Relaxed point defects in MgZn3Po4 (P-43m)

Each is one defect in a periodic cell, named by the atoms that it adds and removes. Nearby atoms may have rearranged, and its site needn't be the most stable one. Unless it was free, the lattice is the bulk crystal's, which may come from another functional.

One interstitial H atom (HMg6Po24Zn18, charge +1), loosely relaxed in r2SCAN+rVV10:
49
Lattice="-6.3759 -6.3759 6.3759 -6.3759 6.3759 6.3759 -6.3759 0 -12.7518" pbc="T T T"
Po -8.065 1.592 -7.975
Zn -9.426 -3.077 -6.52
Mg -12.742 0.022 -6.377
Zn -9.58 3.207 -6.36
Mg -6.353 0.006 -6.349
Po -10.827 -4.975 -5.003
Po -8.005 -1.631 -4.73
Po -11.113 1.648 -4.744
H -11.868 -3.893 -3.995
Zn -9.554 0.034 -3.213
Zn -3.176 -0.016 -3.185
Zn -12.729 3.192 -3.207
Zn -6.362 3.179 -3.157
Zn -13.08 -2.888 -2.89
Po -14.343 1.61 -1.68
Po -8.003 -4.714 -1.621
Po -11.075 -1.624 -1.628
Po -4.738 -1.635 -1.636
Po -8.021 1.644 -1.632
Po -11.124 4.729 -1.623
Zn -9.568 -3.214 0.043
Mg -12.725 0.011 0.015
Mg -6.384 -0.008 -0.011
Zn -9.559 3.185 0.018
Po -14.351 -1.662 1.623
Po -8.018 -1.632 1.633
Po -4.773 1.644 1.635
Po -8.009 4.736 1.642
Po -11.114 -4.742 1.666
Po -1.66 -1.652 1.658
Po -11.104 1.64 1.651
Zn -3.231 0.002 3.147
Zn -6.396 -3.186 3.173
Zn -9.551 -0.003 3.192
Zn -12.733 3.186 3.187
Zn -6.401 3.177 3.198
Zn -15.818 -0.105 3.298
Po -8.04 -4.707 4.73
Po -11.118 -1.62 4.741
Po -4.76 -1.624 4.723
Po -4.738 4.737 4.731
Po -8.023 1.637 4.752
Mg -6.498 6.303 6.295
Zn -9.619 -3.202 6.37
Mg -12.756 -0.004 6.385
Zn -9.585 3.182 6.374
Po -8.075 -1.59 7.975
Po -11.141 1.655 8.011
Zn -9.615 0.034 9.558

One interstitial H atom (HMg6Po24Zn18, charge -1), relaxed in r2SCAN+rVV10:
49
Lattice="-6.3759 -6.3759 6.3759 -6.3759 6.3759 6.3759 -6.3759 0 -12.7518" pbc="T T T"
Po -8.03 1.668 -8.037
Po -10.986 -1.772 -7.88
Mg -12.665 -0.025 -6.452
Zn -9.541 3.201 -6.37
Mg -6.391 0.093 -6.349
Zn -9.078 -3.596 -5.97
Po -11.123 1.666 -4.743
Po -11.157 -4.732 -4.63
Po -8.065 -1.427 -4.647
Zn -12.789 3.247 -3.289
Zn -12.749 -3.078 -3.122
Zn -3.247 -0.041 -3.059
Zn -9.713 0.057 -3.023
Po -4.858 -1.758 -1.772
Po -14.404 1.623 -1.828
Po -8.136 -4.749 -1.587
Po -7.99 1.658 -1.599
Po -11.291 -1.493 -1.453
Po -11.228 4.659 -1.531
Mg -6.254 -0.027 -0.063
Zn -9.617 -3.068 0.014
Zn -9.487 3.23 0.037
Mg -12.986 0.326 0.248
H -14.203 1.687 1.343
Po -7.949 -1.598 1.624
Po -1.664 -1.532 1.608
Po -11.072 -4.707 1.663
Po -14.455 -1.623 1.714
Po -10.94 1.637 1.697
Po -4.746 1.645 1.663
Po -7.985 4.827 1.66
Zn -13.352 2.578 2.539
Zn -12.754 -3.188 3.175
Zn -6.314 -3.087 3.232
Zn -6.41 3.19 3.184
Zn -16.08 -0.074 3.322
Zn -9.458 -0.045 3.267
Zn -3.295 -0.046 3.27
Po -8.009 -4.69 4.714
Po -11.111 -1.636 4.757
Po -7.993 1.671 4.799
Zn -9.614 3.337 6.322
Mg -6.364 -6.294 6.36
Zn -9.557 -3.201 6.405
Mg -12.733 0.067 6.351
Po -7.993 -1.603 7.975
Po -11.119 1.712 7.975
Zn -9.648 -0.032 9.467
Po -11.128 -1.623 11.119

One interstitial H atom (HMg12Po48Zn36, atomic moments summing to 0.5 μB), loosely relaxed in r2SCAN+rVV10:
97
Lattice="6.3759 12.7518 6.3759 6.3759 6.3759 -12.7518 -6.3759 12.7518 -6.3759" pbc="T T T"
Zn 0.013 15.933 -15.941
Po 1.643 17.498 -14.393
Po 4.744 20.78 -14.378
Zn 3.171 9.586 -12.75
Zn 3.215 15.938 -12.769
Mg 0.007 19.155 -12.767
Mg 6.379 12.738 -12.728
Zn 3.182 22.329 -12.734
Po 1.647 14.409 -11.166
Po 4.651 11.195 -11.109
Po -1.628 17.507 -11.145
Po 4.752 17.49 -11.119
Po 1.639 20.77 -11.112
Po 4.746 23.878 -11.117
H 7.126 8.804 -10.374
Zn 3.172 6.388 -9.552
Zn 6.378 15.926 -9.559
Zn 0.05 15.971 -9.639
Zn 3.2 19.125 -9.573
Zn 9.566 19.121 -9.559
Zn 6.377 22.314 -9.577
Zn 3.186 25.498 -9.561
Zn 3.136 12.809 -9.542
Zn 9.544 12.75 -9.548
Zn 6.187 9.737 -9.413
Po -1.546 14.386 -8.111
Po 4.673 8.024 -7.958
Po 1.622 11.123 -8.009
Po 8.006 11.163 -7.959
Po 4.733 14.403 -8.001
Po 1.64 17.503 -8.027
Po 8.017 17.486 -8.01
Po 4.751 20.762 -8.025
Po 11.108 20.785 -8.011
Po 1.633 23.866 -8.013
Po 8.004 23.874 -8.029
Po 4.741 27.145 -8.019
Zn -3.042 15.977 -6.488
Mg 0 12.763 -6.371
Zn 9.569 15.93 -6.369
Zn 3.183 15.96 -6.376
Mg -0.009 19.113 -6.382
Mg 6.382 19.126 -6.381
Zn 3.194 22.301 -6.393
Mg 6.373 25.503 -6.384
Zn 3.191 28.684 -6.376
Zn 3.139 9.563 -6.341
Mg 6.366 12.783 -6.34
Po -4.321 14.014 -5.121
Po 1.645 20.741 -4.769
Po 4.748 23.851 -4.759
Po 1.646 7.969 -4.719
Po -1.548 11.03 -4.748
Po 4.729 11.116 -4.737
Po 1.645 14.393 -4.736
Po 8.015 14.408 -4.718
Po -1.633 17.496 -4.72
Po 4.747 17.494 -4.741
Po 11.112 17.499 -4.722
Po 8.013 20.768 -4.748
Zn 0.015 3.18 -3.191
Zn 3.204 6.345 -3.178
Zn -3.177 6.38 -3.184
Zn 0.054 9.506 -3.164
Zn 6.371 9.565 -3.193
Zn 3.19 12.742 -3.175
Zn 0.023 15.939 -3.177
Zn 6.376 15.95 -3.17
Zn 3.19 19.116 -3.197
Zn 0.014 22.288 -3.221
Zn 6.383 22.308 -3.193
Zn 3.203 25.484 -3.204
Zn -3.048 12.639 -3.143
Po 4.746 20.752 -1.652
Po 1.653 23.822 -1.683
Po 1.642 4.729 -1.626
Po -1.618 7.998 -1.63
Po 4.741 8.01 -1.639
Po 1.642 11.112 -1.622
Po 4.739 14.391 -1.632
Po 1.645 17.496 -1.627
Po 8.012 17.494 -1.628
Po -1.631 20.768 -1.645
Zn 3.195 9.551 0.004
Mg 0.003 12.758 0.001
Mg 6.376 12.751 0.002
Zn 3.2 15.94 0.012
Mg 0.003 19.137 -0.003
Mg 6.373 19.127 0.001
Zn 3.201 22.296 -0.01
Po 1.638 8.012 1.638
Po 4.742 11.115 1.636
Po 1.643 14.388 1.636
Po 8.019 14.384 1.634
Po 4.747 17.492 1.645
Po 1.644 20.767 1.635
Mg 6.334 12.672 6.291
